Relaxed point defects in Ru8Te13S3 (R3)

Each is one defect in a periodic cell, named by the atoms that it adds and removes. Nearby atoms may have rearranged, and its site needn't be the most stable one. Unless it was free, the lattice is the bulk crystal's, which may come from another functional.

One Te vacancy (Ru32S12Te51, charge +1, atomic moments summing to 0.8 μB), relaxed in r2SCAN+rVV10:
95
Lattice="-8.9234 -5.152 7.2181 0 10.3039 7.2181 -8.9234 5.152 -7.2181" pbc="T T T"
Ru -8.922 5.15 -7.217
Te -8.923 5.151 -3.178
Te -11.146 2.64 -2.322
Te -5.636 4.482 -2.322
Te -9.986 8.332 -2.32
Te -7.788 1.927 -1.362
Te -12.281 5.778 -1.36
Te -6.698 7.744 -1.361
Te -8.922 5.151 -0.363
Ru -8.917 0.017 0.025
Ru -13.371 7.711 0.024
Ru -4.48 7.722 0.024
Ru -13.343 -0.024 0.066
Ru -4.406 -0.024 0.052
Ru -15.661 3.826 0.051
Ru -6.737 3.84 0.07
Ru -11.149 3.912 0.07
Ru -2.231 3.908 0.066
Ru -8.88 7.698 0.07
Ru -11.193 11.566 0.068
Ru -6.701 11.647 0.054
Te -13.383 2.573 0.432
Te -4.46 2.574 0.432
Te -8.923 10.303 0.435
Te -15.604 -0.086 1.372
Te -6.658 -0.074 1.377
Te -9.964 2.006 1.393
Te -1.044 1.984 1.372
Te -14.58 5.801 1.379
Te -5.678 5.82 1.395
Te -11.125 7.626 1.392
Te -5.529 9.724 1.379
Te -10.119 13.556 1.374
S -12.262 -0.625 2.218
S -3.307 -0.646 2.208
S -16.749 3.184 2.209
S -7.827 3.202 2.23
S -2.25 5.143 2.219
S -11.155 5.17 2.23
S -7.784 7.071 2.229
S -12.256 10.931 2.216
S -6.71 12.908 2.213
Te -13.384 2.585 3.166
Te -4.47 2.57 3.166
Te -8.915 10.296 3.165
Ru -8.88 -2.476 3.519
Ru -8.923 5.149 3.489
Ru -15.547 8.921 3.519
Ru -2.341 9.003 3.517
Ru -11.158 1.24 3.579
Ru -2.237 1.228 3.558
Ru -15.663 1.324 3.557
Ru -6.742 1.308 3.575
Ru -13.339 5.182 3.576
Ru -4.418 5.169 3.579
Ru -11.19 9.04 3.579
Ru -6.687 8.958 3.577
Ru -8.868 12.901 3.559
Te -8.933 0.007 4.044
Te -13.369 7.73 4.048
Te -4.463 7.712 4.046
Te -11.157 -2.501 4.878
Te -5.621 -0.682 4.9
Te -15.625 5.21 4.901
Te -6.716 5.207 4.949
Te -10.073 7.032 4.95
Te -1.179 7.045 4.876
Te -14.434 10.91 4.877
Te -5.522 10.925 4.902
Te -9.978 3.213 4.951
Te -7.809 -3.266 5.796
Te -16.767 8.392 5.799
Te -2.191 10.322 5.799
Te -12.3 0.632 5.864
Te -6.698 2.586 5.899
Te -12.254 4.507 5.897
Te -3.323 4.484 5.862
Te -7.815 8.354 5.899
Te -11.145 10.332 5.864
Te -8.925 -0.002 6.863
Te -13.385 7.729 6.865
Te -4.459 7.723 6.862
Ru -8.878 2.563 7.392
Ru -11.188 6.407 7.391
Ru -6.703 6.48 7.386
Te -8.922 5.152 8.01
Te -11.184 2.444 8.598
Te -5.448 4.545 8.599
Te -10.139 8.465 8.601
S -7.771 1.893 9.462
S -12.314 5.781 9.463
S -6.678 7.769 9.464
Ru -8.924 -0.013 10.678
Ru -13.394 7.733 10.679
Ru -4.45 7.729 10.677

One Te vacancy (Ru32S12Te51, charge +5, atomic moments summing to 0.9 μB), loosely relaxed in r2SCAN+rVV10:
95
Lattice="-8.9234 -5.152 7.2181 0 10.3039 7.2181 -8.9234 5.152 -7.2181" pbc="T T T"
Ru -8.912 5.159 -7.178
Te -8.944 5.164 -3.209
Te -11.132 2.59 -2.364
Te -5.624 4.501 -2.348
Te -10.011 8.327 -2.306
Te -7.786 1.927 -1.356
Te -12.313 5.77 -1.375
Te -6.676 7.748 -1.341
Te -8.949 5.175 -0.41
Ru -11.219 3.935 -0.019
Ru -13.403 7.62 -0.011
Ru -4.444 7.728 0.033
Ru -13.3 -0.032 0.089
Ru -8.915 0.015 0.075
Ru -4.408 -0.013 0.09
Ru -6.765 3.867 0.068
Ru -2.248 3.908 0.076
Ru -8.879 7.698 0.064
Ru -11.209 11.549 0.111
Ru -6.68 11.643 0.095
Ru -15.75 3.814 0.299
Te -13.405 2.564 0.43
Te -4.468 2.592 0.405
Te -8.913 10.297 0.442
Te -15.577 -0.091 1.366
Te -6.652 -0.066 1.356
Te -10.039 2.003 1.36
Te -1.075 1.989 1.389
Te -5.654 5.855 1.391
Te -11.129 7.626 1.387
Te -5.49 9.723 1.397
Te -10.106 13.546 1.37
Te -14.607 5.802 1.474
S -7.868 3.402 2.103
S -12.225 -0.663 2.237
S -3.302 -0.658 2.179
S -11.173 5.185 2.213
S -2.247 5.179 2.237
S -7.769 7.088 2.219
S -12.246 10.883 2.243
S -6.688 12.907 2.223
S -16.763 3.233 2.277
Te -4.521 2.63 3.131
Te -13.355 2.577 3.166
Te -8.905 10.299 3.16
Ru -6.98 1.664 3.336
Ru -8.885 5.139 3.434
Ru -15.674 1.364 3.529
Ru -8.853 12.911 3.549
Ru -11.13 1.225 3.576
Ru -2.376 1.156 3.568
Ru -13.305 5.168 3.592
Ru -4.418 5.183 3.587
Ru -15.623 8.941 3.58
Ru -11.197 9.05 3.559
Ru -6.688 8.959 3.585
Ru -2.268 9.044 3.582
Te -8.843 -0.052 4.096
Te -13.377 7.722 4.079
Te -4.452 7.74 4.073
Te -11.138 -2.519 4.905
Te -9.974 3.188 4.912
Te -15.603 5.205 4.92
Te -6.681 5.222 4.911
Te -10.084 7.049 4.914
Te -1.163 7.04 4.92
Te -14.411 10.888 4.891
Te -5.519 10.929 4.897
Te -7.732 -3.197 5.868
Te -12.28 0.643 5.871
Te -6.707 2.568 5.879
Te -12.236 4.493 5.88
Te -3.346 4.478 5.883
Te -16.747 8.356 5.879
Te -7.818 8.354 5.879
Te -11.127 10.291 5.868
Te -2.22 10.321 5.856
Te -8.941 -0.011 6.93
Te -13.368 7.719 6.884
Te -4.458 7.725 6.881
Ru -8.865 2.526 7.306
Ru -11.185 6.406 7.303
Ru -6.686 6.478 7.316
Te -8.921 5.137 7.673
Te -11.132 2.488 8.625
Te -5.514 4.524 8.604
Te -10.118 8.387 8.619
S -7.781 1.936 9.477
S -12.271 5.769 9.451
S -6.708 7.734 9.469
Te -8.916 5.141 10.394
Ru -4.346 7.528 10.542
Ru -8.915 -0.036 10.685
Ru -13.373 7.735 10.672
Ru -8.807 7.746 10.778

One Te vacancy (Ru32S12Te51, charge +3, atomic moments summing to 0.9 μB), relaxed in r2SCAN+rVV10:
95
Lattice="-8.9234 -5.152 7.2181 0 10.3039 7.2181 -8.9234 5.152 -7.2181" pbc="T T T"
Ru -8.913 5.164 -7.188
Te -8.941 5.158 -3.187
Te -11.132 2.593 -2.364
Te -5.631 4.49 -2.334
Te -10.006 8.327 -2.303
Te -7.787 1.918 -1.354
Te -12.312 5.771 -1.369
Te -6.68 7.744 -1.345
Te -8.933 5.156 -0.376
Ru -8.923 0.003 0.049
Ru -11.215 3.933 -0.005
Ru -13.402 7.633 -0.003
Ru -4.453 7.723 0.034
Ru -13.325 -0.031 0.068
Ru -4.411 -0.018 0.076
Ru -6.753 3.843 0.078
Ru -2.24 3.912 0.07
Ru -8.879 7.693 0.071
Ru -11.21 11.558 0.108
Ru -6.687 11.646 0.082
Ru -15.742 3.824 0.281
Te -13.411 2.562 0.424
Te -4.459 2.587 0.404
Te -8.919 10.297 0.44
Te -15.588 -0.087 1.372
Te -6.664 -0.069 1.364
Te -10.005 1.998 1.369
Te -1.065 1.994 1.387
Te -5.662 5.837 1.395
Te -11.131 7.625 1.389
Te -5.5 9.723 1.391
Te -10.102 13.554 1.373
Te -14.611 5.807 1.468
S -12.231 -0.656 2.225
S -3.308 -0.65 2.174
S -7.812 3.243 2.181
S -11.173 5.175 2.216
S -2.241 5.181 2.23
S -7.772 7.079 2.225
S -12.254 10.901 2.249
S -6.688 12.908 2.221
S -16.754 3.234 2.267
Te -4.497 2.646 3.125
Te -13.358 2.577 3.162
Te -8.91 10.301 3.158
Ru -6.832 1.539 3.426
Ru -15.671 1.354 3.541
Ru -8.895 5.135 3.459
Ru -8.837 -2.547 3.568
Ru -11.146 1.227 3.57
Ru -2.359 1.167 3.571
Ru -13.316 5.17 3.589
Ru -4.409 5.19 3.586
Ru -6.691 8.966 3.576
Ru -11.202 9.054 3.557
Ru -8.856 12.91 3.555
Te -8.849 -0.012 4.076
Te -13.383 7.726 4.073
Te -4.457 7.744 4.068
Te -11.142 -2.509 4.897
Te -9.979 3.184 4.911
Te -15.608 5.207 4.922
Te -6.679 5.221 4.913
Te -10.085 7.044 4.903
Te -1.167 7.048 4.915
Te -14.418 10.897 4.887
Te -5.52 10.927 4.895
Te -7.741 -3.183 5.859
Te -12.286 0.64 5.866
Te -6.708 2.575 5.871
Te -12.241 4.489 5.879
Te -3.346 4.484 5.884
Te -16.749 8.365 5.873
Te -7.823 8.358 5.869
Te -11.134 10.296 5.872
Te -2.221 10.331 5.858
Te -8.941 -0.001 6.912
Te -13.377 7.721 6.877
Te -4.463 7.73 6.873
Ru -8.872 2.539 7.308
Ru -11.192 6.411 7.297
Ru -6.69 6.483 7.298
Te -8.924 5.148 7.666
Te -11.134 2.491 8.62
Te -5.519 4.539 8.6
Te -10.122 8.392 8.617
S -12.279 5.773 9.444
S -7.786 1.945 9.473
S -6.701 7.757 9.47
Te -8.92 5.157 10.389
Ru -4.345 7.549 10.554
Ru -8.917 -0.03 10.688
Ru -13.38 7.735 10.674
Ru -6.706 3.799 10.79
Ru -11.194 3.897 10.795

One S vacancy (Ru32S11Te52, charge +2), relaxed in r2SCAN+rVV10:
95
Lattice="-8.9234 -5.152 7.2181 0 10.3039 7.2181 -8.9234 5.152 -7.2181" pbc="T T T"
Ru -8.901 5.217 -7.138
Ru -6.672 6.321 -3.552
Te -8.902 5.101 -3.129
Te -11.15 2.621 -2.313
Te -5.599 4.417 -2.266
Te -9.974 8.373 -2.334
Te -7.793 1.908 -1.348
Te -12.267 5.797 -1.329
Te -6.69 7.722 -1.337
Te -8.924 5.143 -0.332
Ru -8.926 -0.005 0.032
Ru -13.392 7.731 0.036
Ru -4.466 7.738 0.03
Ru -13.337 -0.036 0.058
Ru -4.415 -0.029 0.079
Ru -6.727 3.835 0.082
Ru -11.145 3.908 0.079
Ru -8.882 7.695 0.067
Ru -11.195 11.57 0.067
Ru -6.695 11.639 0.076
Ru -2.174 3.93 0.156
Te -13.359 2.564 0.396
Te -8.923 10.294 0.434
Te -4.458 2.571 0.464
Te -15.545 -0.117 1.418
Te -6.678 -0.092 1.385
Te -1.143 1.939 1.374
Te -9.968 1.987 1.386
Te -14.607 5.806 1.383
Te -5.67 5.833 1.397
Te -11.137 7.633 1.387
Te -5.514 9.722 1.384
Te -10.119 13.551 1.396
S -12.233 -0.651 2.216
S -3.322 -0.674 2.223
S -7.825 3.196 2.23
S -11.168 5.168 2.224
S -7.787 7.079 2.221
S -12.288 10.918 2.224
S -6.707 12.874 2.216
S -2.272 5.25 2.28
Te -13.424 2.569 3.143
Te -4.462 2.58 3.184
Te -8.929 10.289 3.155
Ru -8.928 5.149 3.464
Ru -11.164 1.228 3.561
Ru -2.22 1.231 3.554
Ru -6.736 1.316 3.577
Ru -13.358 5.164 3.553
Ru -4.41 5.18 3.573
Ru -11.204 9.041 3.562
Ru -6.701 8.962 3.563
Ru -8.874 12.88 3.566
Te -8.933 0.004 4.042
Te -13.394 7.719 4.04
Te -4.466 7.736 4.054
Te -5.587 -0.667 4.845
Te -11.142 -2.503 4.913
Te -9.998 3.196 4.899
Te -15.646 5.209 4.871
Te -6.701 5.215 4.903
Te -10.094 7.049 4.898
Te -1.191 7.118 4.946
Te -14.439 10.902 4.893
Te -5.524 10.914 4.906
Te -7.765 -3.212 5.823
Te -12.266 0.643 5.882
Te -6.697 2.602 5.874
Te -12.269 4.5 5.851
Te -3.336 4.494 5.873
Te -16.734 8.386 5.881
Te -7.831 8.361 5.862
Te -11.147 10.306 5.86
Te -2.228 10.333 5.877
Te -13.387 7.719 6.849
Te -8.878 0.021 6.864
Te -4.467 7.727 6.861
Ru -6.635 -1.28 7.111
Ru -8.893 2.565 7.301
Ru -11.205 6.414 7.284
Ru -6.696 6.492 7.29
Te -8.93 5.162 7.646
Te -11.156 2.529 8.595
Te -5.511 4.573 8.6
Te -10.136 8.397 8.601
S -12.286 5.775 9.44
S -6.704 7.748 9.433
S -7.834 1.987 9.451
Te -8.925 5.165 10.368
Ru -9.033 0.187 10.694
Ru -13.378 7.727 10.691
Ru -4.449 7.721 10.676
Ru -6.707 3.813 10.779
Ru -11.197 3.916 10.795
Ru -8.881 7.756 10.781

One S vacancy (Ru32S11Te52, charge +1, atomic moments summing to 0.8 μB), relaxed in r2SCAN+rVV10:
95
Lattice="-8.9234 -5.152 7.2181 0 10.3039 7.2181 -8.9234 5.152 -7.2181" pbc="T T T"
Ru -6.694 6.337 -3.563
Ru -11.145 6.384 -3.636
Te -8.913 5.105 -3.131
Te -11.152 2.623 -2.317
Te -5.604 4.427 -2.274
Te -9.982 8.364 -2.329
Te -7.79 1.908 -1.346
Te -12.273 5.792 -1.334
Te -6.694 7.724 -1.338
Te -8.922 5.142 -0.334
Ru -8.924 -0.006 0.034
Ru -13.395 7.727 0.04
Ru -4.47 7.742 0.031
Ru -17.811 0.023 0.054
Ru -13.337 -0.036 0.06
Ru -4.412 -0.026 0.081
Ru -6.727 3.833 0.085
Ru -11.146 3.905 0.079
Ru -2.196 3.947 0.117
Ru -8.883 7.698 0.071
Ru -11.198 11.568 0.07
Ru -6.695 11.634 0.069
Te -13.367 2.564 0.399
Te -8.925 10.297 0.435
Te -4.436 2.574 0.459
Te -15.563 -0.11 1.408
Te -6.673 -0.088 1.388
Te -9.971 1.985 1.386
Te -0.98 2.028 1.437
Te -14.612 5.8 1.381
Te -5.667 5.829 1.396
Te -11.139 7.634 1.387
Te -5.516 9.723 1.389
Te -10.116 13.556 1.391
S -12.239 -0.651 2.216
S -3.311 -0.651 2.221
S -7.822 3.193 2.229
S -11.17 5.165 2.221
S -7.786 7.078 2.223
S -12.287 10.922 2.223
S -6.704 12.879 2.215
S -2.273 5.245 2.266
Te -13.43 2.568 3.141
Te -4.453 2.576 3.178
Te -8.928 10.291 3.156
Ru -8.93 5.148 3.463
Ru -11.169 1.231 3.56
Ru -6.739 1.319 3.576
Ru -13.362 5.162 3.553
Ru -4.412 5.181 3.574
Ru -11.204 9.041 3.563
Ru -6.701 8.96 3.569
Ru -8.874 12.88 3.57
Te -8.934 0.004 4.044
Te -13.395 7.718 4.04
Te -4.465 7.736 4.057
Te -11.146 -2.504 4.921
Te -5.597 -0.67 4.858
Te -10 3.194 4.898
Te -15.65 5.202 4.868
Te -6.701 5.212 4.902
Te -10.094 7.049 4.897
Te -1.189 7.107 4.938
Te -14.441 10.904 4.889
Te -5.52 10.915 4.91
Te -7.774 -3.226 5.825
Te -12.275 0.647 5.879
Te -6.696 2.6 5.873
Te -12.272 4.5 5.85
Te -3.339 4.493 5.875
Te -16.736 8.377 5.874
Te -7.831 8.362 5.865
Te -11.147 10.307 5.86
Te -2.214 10.336 5.893
Te -13.39 7.72 6.85
Te -8.895 0.014 6.864
Te -4.464 7.731 6.864
Ru -6.659 -1.295 7.131
Ru -8.892 2.564 7.295
Ru -11.206 6.416 7.282
Ru -6.694 6.491 7.287
Te -8.93 5.161 7.647
Te -11.155 2.526 8.598
Te -5.513 4.572 8.601
Te -10.136 8.397 8.603
S -7.834 1.977 9.443
S -12.287 5.779 9.443
S -6.705 7.749 9.433
Te -8.928 5.162 10.369
Ru -9.036 0.159 10.687
Ru -13.378 7.724 10.687
Ru -4.452 7.721 10.675
Ru -6.708 3.808 10.775
Ru -11.201 3.917 10.795
Ru -8.881 7.753 10.781

One interstitial Ru atom (Ru33S12Te52, charge +2), loosely relaxed in r2SCAN+rVV10:
97
Lattice="-8.9234 -5.152 7.2181 0 10.3039 7.2181 -8.9234 5.152 -7.2181" pbc="T T T"
Ru -8.884 5.135 -7.182
Ru -8.801 2.6 -3.63
Ru -11.105 6.439 -3.648
Te -8.886 5.17 -3.15
Te -5.611 4.469 -2.296
Te -9.948 8.366 -2.272
Te -10.928 2.638 -2.182
Te -12.232 5.791 -1.364
Te -7.744 1.909 -1.331
Te -6.665 7.732 -1.334
Te -8.893 5.154 -0.334
Ru -8.942 0 0.024
Ru -15.64 3.811 0.043
Ru -13.384 7.68 0.026
Ru -13.344 -0.076 0.111
Ru -6.721 3.833 0.097
Ru -11.123 3.909 0.095
Ru -2.217 3.9 0.09
Ru -8.856 7.691 0.101
Ru -4.45 7.71 0.054
Ru -11.18 11.518 0.122
Ru -6.677 11.615 0.092
Ru -4.392 -0.044 0.166
Te -13.369 2.546 0.429
Te -4.45 2.583 0.47
Te -8.89 10.279 0.466
Te -15.579 -0.108 1.412
Te -6.753 0.021 1.362
Te -9.972 1.989 1.411
Te -0.98 2.019 1.387
Te -14.577 5.785 1.389
Te -5.653 5.821 1.419
Te -11.115 7.572 1.388
Te -5.494 9.698 1.415
Te -10.061 13.532 1.411
S -12.119 10.624 2.112
S -3.156 -0.345 2.193
S -16.713 3.194 2.226
S -7.834 3.217 2.237
S -11.149 5.145 2.243
S -2.225 5.167 2.246
S -7.766 7.064 2.249
S -6.668 12.882 2.239
S -12.25 -0.667 2.253
Ru -4.941 -1.651 2.757
Te -13.371 2.555 3.157
Te -4.455 2.605 3.195
Te -8.893 10.288 3.19
Ru -8.92 5.13 3.48
Ru -11.159 1.217 3.579
Ru -15.636 1.314 3.58
Ru -6.756 1.35 3.588
Ru -13.32 5.138 3.569
Ru -4.407 5.176 3.607
Ru -15.653 8.875 3.575
Ru -6.684 8.938 3.603
Ru -11.193 9.008 3.551
Ru -2.289 9.022 3.606
Ru -12.848 12.071 3.594
Te -8.942 -0.021 4.063
Te -13.38 7.674 4.051
Te -4.461 7.716 4.096
Te -11.176 -2.54 4.941
Te -5.669 -0.562 4.942
Te -9.987 3.17 4.921
Te -15.6 5.191 4.916
Te -6.696 5.205 4.923
Te -10.087 7.016 4.93
Te -1.168 7.028 4.923
Te -5.504 10.89 4.927
Te -14.48 10.706 4.995
Te -7.782 -3.242 5.834
Te -12.277 0.626 5.886
Te -6.698 2.595 5.891
Te -12.255 4.467 5.877
Te -3.323 4.471 5.887
Te -16.756 8.314 5.888
Te -7.834 8.344 5.881
Te -11.156 10.286 5.886
Te -2.212 10.297 5.9
Te -8.918 -0.021 6.869
Te -13.382 7.687 6.877
Te -4.461 7.686 6.947
Ru -8.882 2.519 7.307
Ru -11.206 6.39 7.304
Ru -6.735 6.465 7.319
Te -8.95 5.116 7.671
Te -11.134 2.466 8.634
Te -5.567 4.484 8.602
Te -10.184 8.394 8.612
S -7.784 1.88 9.447
S -7.016 7.746 9.369
S -12.289 5.75 9.465
Te -8.946 5.105 10.396
Ru -8.903 -0.002 10.697
Ru -13.384 7.704 10.712
Ru -8.918 7.719 10.779

One interstitial Ru atom (Ru33S12Te52, charge +4), loosely relaxed in r2SCAN+rVV10:
97
Lattice="-8.9234 -5.152 7.2181 0 10.3039 7.2181 -8.9234 5.152 -7.2181" pbc="T T T"
Ru -8.906 5.161 -7.189
Ru -12.957 2.994 -3.78
Ru -8.811 2.602 -3.634
Te -8.896 5.174 -3.156
Te -5.627 4.479 -2.309
Te -9.973 8.364 -2.311
Te -10.975 2.679 -2.209
Te -7.754 1.908 -1.317
Te -12.242 5.788 -1.346
Te -6.694 7.744 -1.339
Te -8.905 5.168 -0.341
Ru -8.928 -0.012 0.044
Ru -15.648 3.83 0.045
Ru -13.395 7.68 0.003
Ru -4.475 7.721 0.037
Ru -13.343 -0.056 0.099
Ru -4.407 -0.041 0.129
Ru -6.733 3.845 0.085
Ru -11.125 3.915 0.098
Ru -2.229 3.904 0.073
Ru -8.891 7.712 0.082
Ru -11.155 11.574 0.089
Ru -6.684 11.628 0.067
Te -13.374 2.569 0.442
Te -4.461 2.579 0.449
Te -8.898 10.294 0.442
Te -15.599 -0.089 1.422
Te -6.668 -0.069 1.391
Te -9.965 1.99 1.416
Te -1.014 2.021 1.389
Te -14.582 5.78 1.387
Te -5.67 5.825 1.408
Te -11.155 7.655 1.383
Te -5.512 9.707 1.403
Te -10.031 13.57 1.371
S -12.258 -0.654 2.249
S -3.186 -0.465 2.167
S -16.734 3.203 2.213
S -7.822 3.191 2.217
S -11.16 5.188 2.234
S -2.251 5.169 2.217
S -7.79 7.082 2.224
S -11.947 11.105 2.246
S -6.676 12.897 2.231
Te -13.379 2.57 3.167
Te -4.456 2.585 3.168
Te -8.882 10.318 3.179
Ru -8.95 5.168 3.457
Ru -11.17 1.214 3.574
Ru -2.211 1.245 3.551
Ru -15.651 1.336 3.577
Ru -6.745 1.318 3.551
Ru -13.321 5.163 3.563
Ru -4.421 5.17 3.591
Ru -6.707 8.94 3.595
Ru -2.31 9.031 3.588
Ru -11.257 9.149 3.558
Te -8.936 -0.015 4.046
Te -13.389 7.698 4.044
Te -4.48 7.709 4.068
Te -11.185 -2.523 4.917
Te -5.608 -0.611 4.894
Te -10.008 3.187 4.889
Te -15.621 5.201 4.893
Te -6.715 5.191 4.88
Te -1.177 7.034 4.87
Te -10.106 7.054 4.9
Te -5.516 10.902 4.914
Te -14.58 10.7 5.111
Te -6.729 2.557 5.825
Te -7.836 -3.207 5.871
Te -12.297 0.63 5.879
Te -12.266 4.481 5.871
Te -3.323 4.491 5.881
Te -16.788 8.329 5.889
Te -7.836 8.352 5.876
Te -11.161 10.319 5.887
Te -2.233 10.314 5.886
Te -8.93 -0.019 6.849
Te -13.394 7.704 6.868
Te -4.466 7.708 6.883
Ru -8.906 2.523 7.279
Ru -11.218 6.423 7.282
Ru -6.733 6.443 7.344
Te -8.994 5.118 7.654
Te -5.755 4.289 8.45
Te -11.162 2.473 8.614
Te -10.183 8.405 8.618
S -7.827 1.864 9.417
S -12.31 5.764 9.445
S -7.004 7.649 9.362
Ru -5.273 6.227 9.936
Te -9.005 5.121 10.386
Ru -8.918 0.003 10.66
Ru -13.394 7.718 10.688
Ru -6.779 3.779 10.761
Ru -8.898 7.712 10.772

One interstitial Ru atom (Ru33S12Te52, charge -2), loosely relaxed in r2SCAN+rVV10:
97
Lattice="-8.9234 -5.152 7.2181 0 10.3039 7.2181 -8.9234 5.152 -7.2181" pbc="T T T"
Te -8.901 5.173 -3.184
Te -11.172 3.094 -2.273
Te -5.642 4.459 -2.316
Te -9.974 8.337 -2.314
Te -7.828 1.928 -1.344
Te -12.259 5.87 -1.291
Te -6.691 7.719 -1.336
Te -8.92 5.16 -0.321
Ru -17.831 0.013 0.02
Ru -8.902 -0.015 0.049
Ru -4.462 7.708 0.039
Ru -13.344 -0.045 0.095
Ru -4.413 -0.016 0.055
Ru -15.639 3.838 0.076
Ru -6.738 3.835 0.075
Ru -2.222 3.903 0.074
Ru -13.394 7.747 0.051
Ru -8.883 7.703 0.076
Ru -6.69 11.631 0.085
Ru -11.147 3.93 0.165
Te -13.366 2.556 0.427
Te -4.459 2.577 0.424
Te -8.956 10.31 0.372
Te -15.589 -0.061 1.38
Te -6.667 -0.058 1.377
Te -9.982 1.963 1.39
Te -1.057 1.979 1.382
Te -14.556 5.802 1.397
Te -5.662 5.803 1.387
Te -11.138 7.687 1.432
Te -5.523 9.696 1.383
Te -10.076 13.556 1.353
S -12.466 11.208 1.985
S -12.25 -0.662 2.236
S -3.351 -0.605 2.181
S -16.725 3.195 2.231
S -7.815 3.182 2.226
S -2.231 5.155 2.224
S -7.792 7.068 2.233
S -6.669 12.905 2.223
S -11.16 5.141 2.258
Te -8.824 10.33 3.119
Te -13.374 2.546 3.171
Te -4.457 2.574 3.171
Ru -8.912 5.096 3.488
Ru -8.764 12.9 3.513
Ru -11.156 1.202 3.576
Ru -2.232 1.248 3.57
Ru -15.647 1.326 3.574
Ru -6.726 1.323 3.575
Ru -13.34 5.13 3.589
Ru -4.412 5.165 3.563
Ru -6.699 8.936 3.563
Ru -15.582 8.955 3.584
Ru -11.177 8.782 3.705
Ru -11.12 11.337 3.671
Te -8.907 -0.013 4.046
Te -4.452 7.727 4.015
Te -13.375 7.643 4.096
Te -11.144 -2.516 4.9
Te -5.62 -0.653 4.928
Te -9.976 3.148 4.916
Te -15.622 5.197 4.912
Te -6.693 5.202 4.904
Te -1.143 7.056 4.872
Te -14.396 10.92 4.886
Te -5.523 10.913 4.903
Te -10.069 6.909 4.964
Te -7.77 -3.229 5.864
Te -12.28 0.624 5.876
Te -6.683 2.574 5.88
Te -12.267 4.469 5.885
Te -3.351 4.508 5.859
Te -16.708 8.373 5.88
Te -7.829 8.357 5.87
Te -11.147 10.182 5.935
Te -2.214 10.312 5.862
Te -4.492 7.756 6.813
Te -8.911 -0.019 6.873
Te -13.379 7.695 6.912
Ru -2.298 6.459 7.205
Ru -8.872 2.53 7.298
Ru -11.19 6.365 7.334
Ru -6.709 6.481 7.266
Te -8.915 5.123 7.669
Te -11.129 2.485 8.597
Te -5.582 4.534 8.583
Te -10.096 8.365 8.611
S -7.783 1.909 9.448
S -6.709 7.776 9.444
S -12.277 5.764 9.462
Te -8.893 5.138 10.405
Ru -4.522 7.766 10.612
Ru -8.918 -0.01 10.68
Ru -13.381 7.713 10.683
Ru -11.183 3.897 10.774
Ru -8.85 7.738 10.786

One interstitial Ru atom (Ru33S12Te52, charge +3, atomic moments summing to 0.9 μB), loosely relaxed in r2SCAN+rVV10:
97
Lattice="-8.9234 -5.152 7.2181 0 10.3039 7.2181 -8.9234 5.152 -7.2181" pbc="T T T"
Ru -8.885 5.136 -7.182
Ru -8.802 2.599 -3.629
Ru -11.109 6.437 -3.643
Te -8.883 5.175 -3.146
Te -5.61 4.472 -2.295
Te -9.946 8.367 -2.271
Te -10.898 2.648 -2.139
Te -12.234 5.79 -1.362
Te -7.735 1.906 -1.326
Te -6.665 7.734 -1.334
Te -8.886 5.158 -0.329
Ru -8.935 -0.005 0.033
Ru -15.645 3.812 0.039
Ru -13.389 7.68 0.026
Ru -13.339 -0.061 0.085
Ru -6.72 3.831 0.101
Ru -11.119 3.917 0.106
Ru -2.219 3.899 0.092
Ru -8.857 7.694 0.102
Ru -4.452 7.709 0.054
Ru -11.188 11.518 0.136
Ru -6.675 11.619 0.093
Ru -4.397 -0.053 0.191
Te -13.369 2.555 0.429
Te -4.449 2.584 0.475
Te -8.888 10.282 0.465
Te -15.574 -0.101 1.407
Te -6.751 0.031 1.363
Te -9.968 1.991 1.418
Te -0.98 2.023 1.392
Te -14.58 5.784 1.392
Te -5.654 5.821 1.42
Te -11.113 7.561 1.384
Te -5.493 9.699 1.416
Te -10.059 13.532 1.415
S -12.135 10.576 2.074
S -12.255 -0.666 2.247
S -3.15 -0.351 2.208
S -16.713 3.197 2.228
S -7.832 3.22 2.24
S -2.226 5.168 2.247
S -7.766 7.065 2.249
S -6.666 12.888 2.238
S -11.148 5.145 2.251
Ru -4.96 -1.678 2.735
Te -13.372 2.554 3.158
Te -4.454 2.607 3.197
Te -8.885 10.289 3.185
Ru -8.923 5.132 3.481
Ru -11.193 9.024 3.544
Ru -11.16 1.217 3.577
Ru -15.635 1.317 3.579
Ru -6.753 1.352 3.587
Ru -13.318 5.137 3.568
Ru -4.408 5.179 3.61
Ru -15.649 8.883 3.568
Ru -6.681 8.937 3.608
Ru -2.295 9.019 3.613
Ru -12.777 12.075 3.557
Te -13.381 7.674 4.05
Te -8.944 -0.022 4.063
Te -4.463 7.713 4.094
Te -11.179 -2.539 4.944
Te -5.671 -0.56 4.94
Te -9.99 3.171 4.922
Te -15.598 5.191 4.917
Te -6.699 5.203 4.921
Te -10.088 7.017 4.93
Te -1.166 7.028 4.922
Te -5.499 10.889 4.93
Te -14.477 10.739 4.957
Te -7.788 -3.239 5.835
Te -12.279 0.625 5.886
Te -6.705 2.594 5.888
Te -12.258 4.466 5.877
Te -3.324 4.47 5.884
Te -16.754 8.319 5.89
Te -7.834 8.341 5.882
Te -11.143 10.283 5.892
Te -2.217 10.296 5.903
Te -8.922 -0.019 6.868
Te -13.382 7.694 6.871
Te -4.466 7.684 6.945
Ru -8.884 2.52 7.308
Ru -11.21 6.393 7.3
Ru -6.739 6.461 7.338
Te -8.96 5.114 7.674
Te -11.138 2.463 8.636
Te -5.586 4.468 8.587
Te -10.189 8.392 8.612
S -7.786 1.879 9.448
S -7.025 7.712 9.369
S -12.294 5.752 9.463
Te -8.956 5.1 10.398
Ru -8.903 -0.002 10.699
Ru -13.386 7.705 10.712
Ru -8.919 7.715 10.777
